Relaxed point defects in MgIn2GeN4 (I-42m)

Each is one defect in a periodic cell, named by the atoms that it adds and removes. Nearby atoms may have rearranged, and its site needn't be the most stable one. Unless it was free, the lattice is the bulk crystal's, which may come from another functional.

Sb in place of one Ge atom (Ge15In32Mg16N64Sb, charge +1), relaxed in r2SCAN:
128
Lattice="0 -9.6776 -9.2911 -9.6776 0 -9.2911 9.6776 0 -9.2911" pbc="T T T"
N 1.175 -8.502 -24.332
Ge 0 -4.842 -23.228
N 3.712 -8.56 -22.195
N 1.118 -5.966 -22.195
N -1.175 -8.503 -22.125
In 2.467 -9.662 -20.851
In 0.016 -7.211 -20.851
N -3.55 -8.363 -19.6
N 1.299 -8.378 -19.604
N 6.138 -8.379 -19.616
N -1.314 -6.127 -19.6
N 3.536 -6.141 -19.615
N 1.299 -3.54 -19.616
Mg -4.839 -9.676 -18.583
Ge -2.424 -7.253 -18.569
Ge 2.425 -7.253 -18.573
Mg -0.001 -4.839 -18.583
N -6.128 -8.364 -17.564
N 8.378 -8.378 -17.562
N 6.142 -6.141 -17.55
N -1.313 -3.549 -17.564
N 3.537 -3.537 -17.551
N 1.301 -1.3 -17.562
N -1.304 -8.373 -17.545
N 3.54 -8.379 -17.55
N -3.541 -6.135 -17.545
N 1.299 -6.138 -17.55
In 7.212 -9.66 -16.315
In -4.836 -7.254 -16.258
In 0.001 -7.257 -16.255
In 4.836 -7.253 -16.262
In -2.422 -4.841 -16.258
In 2.424 -4.842 -16.262
In 0.017 -2.465 -16.315
In -4.841 -2.422 -16.258
N -3.726 -8.56 -14.967
N 1.119 -8.559 -14.968
N 5.966 -8.559 -14.971
N -5.951 -5.951 -14.971
N -1.117 -5.951 -14.967
N 3.719 -5.958 -14.969
N 8.559 -5.966 -14.97
N -3.726 -3.726 -14.971
N 1.118 -3.711 -14.971
N 5.958 -3.719 -14.969
N -1.175 -1.175 -15.041
N 3.712 -1.118 -14.97
Mg -2.418 -7.259 -13.939
Mg 2.419 -7.259 -13.937
Mg -7.225 -7.225 -13.932
Mg 7.226 -7.225 -13.943
Ge -4.838 -4.839 -13.933
Ge 0.001 -4.836 -13.937
Ge 4.839 -4.839 -13.941
Mg -2.451 -2.452 -13.932
Mg 2.453 -2.453 -13.944
Ge -4.835 0 -13.937
Sb 0 0 -13.938
Ge 4.836 0 -13.937
N -1.118 -8.559 -12.906
N 3.727 -8.56 -12.907
N -3.719 -5.958 -12.905
N 1.118 -5.952 -12.907
N 5.951 -5.95 -12.902
N -5.958 -3.719 -12.905
N -1.117 -3.711 -12.904
N 3.727 -3.727 -12.902
N 8.561 -3.726 -12.907
N -3.711 -1.117 -12.903
N 5.952 -1.118 -12.907
N 1.176 -1.175 -12.834
In -4.835 -7.253 -11.613
In 0 -7.257 -11.619
In 4.836 -7.254 -11.616
In -7.253 -4.835 -11.614
In -2.423 -4.841 -11.613
In 2.423 -4.842 -11.616
In 7.255 -4.835 -11.616
In -0.015 -2.466 -11.559
In -4.842 -2.423 -11.613
In 4.842 -2.422 -11.616
In -2.466 -0.015 -11.559
N 1.304 -8.374 -10.328
N -1.299 -6.137 -10.325
N 3.542 -6.135 -10.328
N -3.536 -3.536 -10.324
N 1.314 -3.549 -10.309
N 6.136 -3.542 -10.328
N -6.138 -1.298 -10.325
N -1.299 -1.299 -10.312
N 3.55 -1.314 -10.309
N 8.374 -1.303 -10.328
Ge -2.424 -7.253 -9.302
Ge 2.424 -7.253 -9.305
Mg -4.838 -4.839 -9.293
Mg 0.002 -4.839 -9.292
Mg 4.839 -4.839 -9.292
Ge -7.253 -2.425 -9.302
Ge -2.424 -2.424 -9.281
Ge 2.425 -2.424 -9.277
Ge 7.254 -2.424 -9.305
Mg 0.001 0 -9.274
Mg 4.84 -0.002 -9.292
N 1.315 -6.129 -8.273
N -1.298 -3.54 -8.259
N 3.543 -3.542 -8.254
N -3.539 -1.299 -8.259
N 1.305 -1.304 -8.254
N 6.129 -1.314 -8.273
In -0.016 -7.212 -7.023
In -2.424 -4.835 -6.97
In 2.423 -4.835 -6.966
In -4.835 -2.424 -6.971
In 0 -2.42 -6.964
In -7.212 -0.016 -7.023
In -2.421 0 -6.964
In 2.421 0.001 -6.964
N 1.117 -3.726 -5.676
N -1.119 -1.118 -5.677
N 3.727 -1.117 -5.675
Mg -2.418 -2.418 -4.646
Mg 2.419 -2.418 -4.648
Ge 0 0 -4.646
N 1.119 -1.118 -3.615
In 0.001 -2.42 -2.328
In -2.42 0.001 -2.328
In 2.421 0 -2.329
Mg 0.001 0 -0.02

Sb in place of one Ge atom (Ge7In16Mg8N32Sb, charge +1), loosely relaxed in HSE06:
64
Lattice="-9.6776 0 0 0 -9.6776 0 -4.8388 -4.8388 9.2911" pbc="T T T"
Mg -0.004 -9.677 0.001
Ge -7.264 -7.257 -0.001
Ge -2.424 -7.258 0.003
Ge -7.264 -2.419 0.004
N -6.133 -8.359 1.025
N -1.307 -8.372 1.041
N -8.364 -6.127 1.026
N -3.535 -6.142 1.034
N -6.147 -3.53 1.033
N -1.32 -3.544 1.023
N -8.376 -1.301 1.042
N -3.55 -1.315 1.024
In -7.215 -9.687 2.276
In -2.471 -9.663 2.275
In -9.694 -7.211 2.276
In -4.841 -7.25 2.318
In -7.253 -4.837 2.319
In -2.43 -4.838 2.318
In -9.669 -2.466 2.276
In -4.842 -2.427 2.319
N -10.847 -10.841 3.546
N -8.518 -8.513 3.546
N -5.956 -10.791 3.605
N -3.731 -8.564 3.606
N -10.794 -5.951 3.605
N -5.947 -5.944 3.601
N -8.568 -3.725 3.606
N -3.737 -3.734 3.601
Sb -9.683 -9.676 4.647
Ge -4.845 -9.678 4.646
Mg -2.455 -7.226 4.637
Ge -9.682 -4.838 4.645
Ge -4.843 -4.839 4.647
Mg -7.23 -2.451 4.639
Mg -7.23 -7.225 4.651
Mg -2.455 -2.451 4.651
N -8.515 -10.84 5.742
N -3.727 -10.79 5.682
N -5.956 -8.56 5.683
N -10.847 -8.509 5.744
N -8.565 -5.95 5.682
N -3.733 -5.944 5.689
N -10.793 -3.721 5.683
N -5.947 -3.729 5.689
In -9.695 -12.14 7.012
In -4.841 -12.102 6.971
In -12.147 -9.692 7.012
In -7.215 -9.664 7.012
In -9.667 -7.209 7.012
In -4.842 -7.249 6.971
In -12.107 -4.836 6.97
In -7.253 -4.838 6.971
N -10.988 -10.983 8.249
N -8.377 -8.373 8.247
N -13.212 -13.209 8.256
N -8.364 -13.222 8.263
N -6.137 -10.996 8.264
N -13.226 -8.36 8.264
N -11 -6.132 8.264
N -6.15 -6.146 8.256
Mg -9.682 -9.678 9.288
Mg -4.844 -9.678 9.289
Ge -7.264 -7.258 9.287
Mg -9.682 -4.838 9.289

Sb in place of one Ge atom (Ge7In16Mg8N32Sb, atomic moments summing to 0.6 μB), relaxed in HSE06:
64
Lattice="-9.6776 0 0 0 -9.6776 0 -4.8388 -4.8388 9.2911" pbc="T T T"
N -6.133 -8.358 1.018
N -1.308 -8.367 1.034
N -8.368 -6.123 1.019
N -3.539 -6.138 1.029
N -6.148 -3.528 1.029
N -1.32 -3.542 1.016
N -8.378 -1.297 1.034
N -3.553 -1.309 1.016
In -7.22 -9.683 2.277
In -2.469 -9.661 2.274
In -9.694 -7.209 2.277
In -4.846 -7.245 2.314
In -7.256 -4.835 2.314
In -2.432 -4.832 2.313
In -9.672 -2.458 2.274
In -4.842 -2.421 2.313
N -10.855 -10.844 3.54
N -8.509 -8.498 3.544
N -5.954 -10.788 3.602
N -3.732 -8.556 3.602
N -10.798 -5.944 3.602
N -5.95 -5.939 3.6
N -8.567 -3.721 3.601
N -3.738 -3.728 3.598
Sb -9.681 -9.671 4.644
Ge -4.843 -9.672 4.641
Mg -2.457 -7.218 4.632
Ge -9.683 -4.833 4.641
Ge -4.844 -4.833 4.642
Mg -7.228 -2.447 4.631
Mg -2.457 -2.446 4.647
Mg -7.229 -7.219 4.65
N -8.506 -10.847 5.74
N -3.729 -10.787 5.679
N -5.954 -8.555 5.681
N -10.857 -8.495 5.74
N -8.566 -5.944 5.68
N -3.735 -5.938 5.685
N -10.797 -3.718 5.679
N -5.95 -3.725 5.685
In -9.693 -12.133 7.006
In -4.844 -12.098 6.967
In -12.145 -9.681 7.006
In -7.22 -9.661 7.005
In -9.671 -7.209 7.005
In -4.841 -7.245 6.969
In -12.108 -4.834 6.967
In -7.256 -4.832 6.968
N -10.989 -10.977 8.249
N -8.377 -8.367 8.246
N -13.214 -13.204 8.253
N -8.367 -13.219 8.265
N -6.135 -10.988 8.264
N -13.229 -8.356 8.266
N -10.998 -6.125 8.264
N -6.149 -6.139 8.254
Mg -9.682 -14.51 9.286
Mg -4.842 -14.509 9.288
Ge -12.102 -12.091 9.287
Ge -7.263 -12.091 9.289
Mg -9.682 -9.672 9.283
Mg -4.843 -9.672 9.286
Ge -12.102 -7.252 9.29
Ge -7.265 -7.253 9.284

One interstitial He atom (Ge2HeIn4Mg2N8), relaxed in r2SCAN with the lattice free:
17
Lattice="2.4286 -2.4285 -4.6377 -2.4285 2.4286 -4.6377 4.9242 4.9242 -9.2754" pbc="T T T"
N 3.785 3.785 -14.971
Ge 4.891 4.891 -13.96
N 6.007 3.775 -12.92
N 3.775 6.007 -12.92
In 4.881 2.466 -11.645
In 2.466 4.881 -11.645
N 1.299 1.299 -10.342
N 3.559 3.559 -10.342
Ge 2.429 2.429 -9.329
Mg 4.891 4.891 -9.314
N 3.556 1.302 -8.297
N 1.302 3.556 -8.297
In 2.406 -0.036 -7.007
In -0.036 2.406 -7.007
He 2.429 2.429 -6.667
N 1.073 1.073 -5.695
Mg 2.429 2.429 -4.659

One interstitial Cu atom (CuGe8In16Mg8N32), relaxed in r2SCAN with the lattice free:
65
Lattice="-9.7085 0 0 0 -9.7217 0 4.8543 4.8609 9.3938" pbc="T T T"
N -8.39 -6.18 1.045
N -6.164 -3.554 1.045
N -6.179 -8.403 1.053
N -1.312 -8.364 1.055
N -3.56 -6.142 1.053
N -1.286 -3.592 1.053
N -3.533 -1.37 1.055
N -8.375 -1.331 1.053
In -4.849 -7.298 2.343
In -7.277 -4.867 2.35
In 0.003 -2.436 2.343
In 0.026 -7.289 2.367
In -2.423 -4.867 2.365
In -4.872 -2.445 2.367
In -7.277 -0.006 2.359
In -2.423 -0.006 2.517
N -5.963 -5.983 3.649
N -1.119 -5.991 3.65
N 1.117 -3.751 3.649
N -3.727 -3.743 3.65
N -1.088 -1.152 3.694
N -5.967 -1.114 3.657
N -3.758 1.139 3.694
N 1.121 1.101 3.657
Ge -4.836 -4.868 4.674
Ge -0.01 -4.866 4.674
Mg -2.43 -2.451 4.711
Mg -7.284 -2.423 4.677
Ge -4.864 -0.007 4.714
Ge 0.019 -0.006 4.714
Mg -7.27 2.41 4.677
Mg -2.416 2.438 4.711
N -3.733 -5.975 5.73
N 1.096 -6.012 5.693
N -1.113 -3.759 5.73
N -5.942 -3.722 5.693
N -3.737 -1.122 5.738
N 1.128 -1.13 5.738
N -5.973 1.117 5.738
N -1.108 1.11 5.738
In 2.431 -4.867 6.87
In -2.423 -4.867 7.028
In -4.851 -2.437 7.044
In -0.017 -2.428 7.02
In -2.423 -0.006 7.038
In 2.431 -0.006 7.023
In -4.828 2.416 7.02
In 0.005 2.425 7.044
N -3.521 -3.543 8.334
N 1.321 -3.503 8.332
N -1.31 -1.319 8.343
N 3.568 -1.281 8.334
N -3.536 1.306 8.343
N 1.294 1.269 8.334
N -1.325 3.53 8.334
N 3.542 3.491 8.332
Ge -2.423 -2.424 9.391
Ge 2.431 -2.32 9.391
Mg -4.824 -0.006 9.391
Mg -0.022 -0.006 9.391
Ge 2.431 2.307 9.391
Ge -2.423 2.412 9.391
Mg -4.733 4.855 9.391
Mg -0.112 4.855 9.391
Cu 2.431 4.855 9.391

One interstitial P atom (Ge8In16Mg8N32P, net moment 0.8 μB), relaxed in r2SCAN with the lattice free:
65
Lattice="-9.8791 0.0018 0.0238 0.0019 -9.6676 -0.0201 4.9176 -4.8153 9.3077" pbc="T T T"
Ge -2.423 -7.23 -0.007
Ge -7.401 -2.414 0.02
Mg 0.019 -4.828 0.127
N -6.163 -8.346 0.918
N -3.673 -1.304 0.873
N -1.3 -8.376 1.035
N -3.556 -6.127 1.024
N -6.263 -3.534 1.036
N -8.517 -1.275 1.017
N -8.498 -6.211 1.083
N -1.318 -3.464 1.062
In -2.662 -9.61 2.139
In -7.194 -9.716 2.155
In -4.948 -7.201 2.279
In -7.405 -4.837 2.327
In -2.41 -4.825 2.313
In -4.855 -2.442 2.264
In 0.074 -7.341 2.379
In 0.014 -2.287 2.423
N -1.688 -10.939 3.432
N -5.941 -10.787 3.549
N 1.507 -8.572 3.627
N -3.838 -8.51 3.572
N -1.093 -5.987 3.603
N -6.065 -5.935 3.612
N -3.831 -3.803 3.58
N 1.136 -3.751 3.604
P 1.066 -10.087 4.278
Ge -4.905 -9.65 4.644
Mg -2.587 -7.15 4.599
Ge 0.025 -4.857 4.643
Mg -7.234 -2.512 4.572
Mg -7.285 -7.201 4.727
Ge -4.943 -4.853 4.653
Mg -2.644 -2.556 4.705
Ge -1.033 -9.938 4.855
N -3.849 -10.785 5.73
N 1.646 -10.804 5.709
N -5.969 -8.516 5.726
N 1.135 -5.978 5.691
N -3.807 -5.896 5.71
N -6.04 -3.759 5.708
N -1.092 -3.72 5.678
N -1.516 -8.412 5.783
In 0.043 -11.955 6.873
In -0.039 -7.294 6.942
In -4.981 -12.093 7.014
In -4.891 -7.196 7.033
In -2.446 -4.814 6.984
In 2.453 -4.814 6.962
In 2.662 -9.585 7.088
In -2.65 -9.68 7.154
N 1.365 -13.105 8.196
N 1.343 -8.358 8.24
N -1.355 -6.161 8.245
N -3.583 -13.178 8.255
N -1.323 -10.934 8.276
N 3.598 -6.108 8.25
N 3.692 -10.953 8.359
N -3.686 -8.337 8.403
Mg -0.001 -4.795 9.158
Ge -2.45 -12.074 9.285
Mg 0.015 -9.645 9.3
Ge 2.47 -7.22 9.279
Mg -4.937 -4.813 9.315

One interstitial B atom (BGe8In16Mg8N32), relaxed in r2SCAN with the lattice free:
65
Lattice="-9.7309 0.057 -0.0455 0.057 -9.7309 0.0455 -4.8499 4.8498 9.3638" pbc="T T T"
Ge -2.374 -7.299 0.037
Mg -9.634 -4.781 0.004
Mg -4.892 -0.039 0.004
N -6.143 -8.381 1.014
N -3.515 -6.158 1.021
N -8.337 -6.1 0.992
N -6.161 -3.512 0.99
N -1.292 -3.53 1.014
N -8.406 -1.267 0.981
N -3.573 -1.336 0.992
N -1.261 -8.413 1.058
In -9.698 -7.165 2.241
In -2.508 0.025 2.241
In -4.834 -7.275 2.322
In -7.232 -4.834 2.316
In -2.398 -4.839 2.322
In -9.708 -2.371 2.293
In -4.839 -2.441 2.316
In -7.302 0.035 2.293
N -10.928 -1.022 3.49
N -8.651 1.255 3.49
N -5.935 -5.964 3.635
N -10.808 -5.893 3.584
N -8.568 -3.69 3.6
N -3.709 -3.738 3.635
N -5.983 -1.105 3.6
N -3.78 1.135 3.584
Ge -9.953 0.28 4.417
Mg -2.427 -7.246 4.646
Ge -9.679 -4.813 4.649
Mg -7.05 -2.623 4.598
Ge -4.86 0.006 4.649
Mg -7.256 -7.26 4.678
Ge -4.782 -4.891 4.682
Mg -2.413 -2.417 4.678
B -8.79 -0.883 5.498
N -10.953 1.28 5.623
N -3.677 -5.996 5.722
N -8.565 -5.929 5.705
N -10.801 -3.685 5.688
N -3.744 -1.108 5.705
N -5.988 1.128 5.688
N -5.857 -3.816 5.758
N -8.019 -1.654 6.159
In -12.11 -4.851 6.997
In -7.219 -4.879 7.044
In -4.794 -2.454 7.044
In -12.138 0.042 6.961
In -4.822 2.437 6.997
In -9.715 2.465 6.961
In -9.744 -2.646 7.231
In -7.027 0.071 7.231
N -13.213 -3.519 8.293
N -10.995 -1.279 8.275
N -8.394 1.322 8.275
N -13.247 1.358 8.256
N -6.154 3.54 8.293
N -11.031 3.573 8.256
N -8.327 -3.647 8.436
N -6.026 -1.346 8.436
Ge -12.111 -2.405 9.341
Mg -9.69 0.017 9.336
Ge -7.268 2.438 9.341
Ge -12.133 2.46 9.313
Mg -4.788 -4.885 9.394

One interstitial Ag atom (AgGe8In16Mg8N32), relaxed in r2SCAN with the lattice free:
65
Lattice="-9.7524 0 0 0 -9.7584 0.0116 4.8762 4.868 9.3857" pbc="T T T"
Ge -2.552 -7.26 0.023
Ge -7.327 -2.602 0.041
N -6.341 -8.5 1.032
N -8.495 -6.174 1.026
N -1.401 -3.573 1.046
N -3.621 -1.352 1.041
N -3.687 -6.176 1.068
N -6.185 -3.639 1.066
N -1.545 -8.258 1.219
N -8.293 -1.436 1.202
In -0.081 -2.428 2.332
In -4.957 -7.357 2.358
In -0.027 -7.316 2.353
In -7.369 -4.893 2.362
In -2.507 -4.901 2.363
In -4.925 -2.461 2.364
In -2.513 -0.021 2.351
In -7.341 -0.023 2.65
N 1.073 -3.755 3.619
N -1.178 -1.106 3.645
N -3.848 1.078 3.647
N -6.081 -6.035 3.653
N -1.167 -5.996 3.652
N -3.817 -3.778 3.673
N -5.999 -1.199 3.746
N 1.037 1.16 3.723
Ge -0.032 -4.875 4.647
Mg -2.495 2.397 4.624
Ge -4.961 -4.905 4.672
Mg 2.375 -2.488 4.719
Mg -2.502 -2.415 4.672
Ge -4.908 -0.028 4.744
Ge -0.085 0.002 4.719
Mg 2.381 2.459 4.756
N -1.123 -3.704 5.645
N -3.839 -6.062 5.668
N 1.028 -5.981 5.744
N -6.054 -3.797 5.745
N 1.06 -1.125 5.718
N -6.043 1.093 5.739
N -1.205 1.132 5.738
N -3.803 -1.147 5.772
In -2.465 -4.88 6.74
In 2.363 -4.882 7.04
In -0.049 -2.442 7.027
In -2.493 -0.009 7.028
In 2.369 -0.002 7.028
In -4.903 2.413 7.038
In -0.081 2.455 7.032
In -4.957 -2.474 7.058
N -3.417 -3.467 8.188
N 3.332 3.355 8.172
N -1.309 -1.264 8.325
N 3.475 -1.329 8.345
N 1.189 1.273 8.322
N 1.255 -3.551 8.35
N -3.619 1.271 8.365
N -1.465 3.597 8.359
Ge -2.451 -2.301 9.35
Mg -0.036 -0.017 9.388
Mg 4.782 -0.017 9.388
Ge 2.324 2.358 9.368
Mg -2.755 4.862 9.383
Mg 0.051 4.862 9.383
Ag 4.395 4.862 9.383

One interstitial H atom (Ge8HIn16Mg8N32), relaxed in r2SCAN with the lattice free:
65
Lattice="-9.6764 -0.0277 -0.0178 -0.0278 -9.7271 0.0098 -4.8071 4.8402 9.3396" pbc="T T T"
Ge -7.295 -2.458 -0.002
N -6.179 -8.424 1.015
N -1.313 -8.381 0.987
N -8.395 -6.184 1.01
N -3.565 -6.188 1.009
N -6.173 -3.567 1.024
N -1.337 -3.547 1.036
N -3.557 -1.319 1.002
N -8.42 -1.336 1.05
In -2.475 0.081 2.188
In -9.691 -7.308 2.298
In -4.877 -7.3 2.313
In -7.285 -4.879 2.319
In -2.438 -4.901 2.301
In -9.713 -2.495 2.322
In -4.853 -2.448 2.303
In -7.245 -0.023 2.299
N -10.806 -6.015 3.61
N -5.995 -6.01 3.62
N -8.594 -3.758 3.636
N -3.788 -3.821 3.578
N -5.946 -1.136 3.611
N -10.783 -0.975 3.597
N -8.524 1.132 3.595
N -3.713 1.112 3.601
H -11.565 -0.945 4.269
Mg -7.256 -2.447 4.649
Ge -4.822 -0.022 4.631
Mg -7.259 -7.312 4.667
Mg -2.437 -7.298 4.661
Ge -9.689 -4.913 4.658
Ge -4.884 -4.91 4.657
Ge -9.582 0.084 4.695
Mg -2.589 -2.723 4.779
N -3.67 -1.152 5.647
N -8.577 -6.015 5.704
N -3.745 -5.997 5.698
N -10.799 -3.809 5.711
N -5.96 -3.759 5.693
N -8.556 -1.126 5.681
N -10.776 1.112 5.702
N -5.922 1.089 5.683
In -12.118 -4.937 7.017
In -7.264 -4.886 6.991
In -9.683 -2.454 6.973
In -4.84 -2.444 6.992
In -12.086 -0.037 6.991
In -7.237 -0.011 6.987
In -9.665 2.42 7.014
In -4.824 2.409 6.986
N -13.211 -3.584 8.281
N -8.375 -3.567 8.279
N -10.978 -1.347 8.283
N -6.134 -1.318 8.28
N -13.204 1.272 8.282
N -8.357 1.285 8.291
N -10.985 3.51 8.317
N -6.127 3.528 8.287
Mg -9.697 -4.884 9.31
Mg -4.839 -4.883 9.323
Ge -12.094 -2.465 9.315
Ge -7.257 -2.439 9.296
Mg -9.673 -0.031 9.319
Mg -4.829 -0.016 9.327
Ge -7.241 2.407 9.313
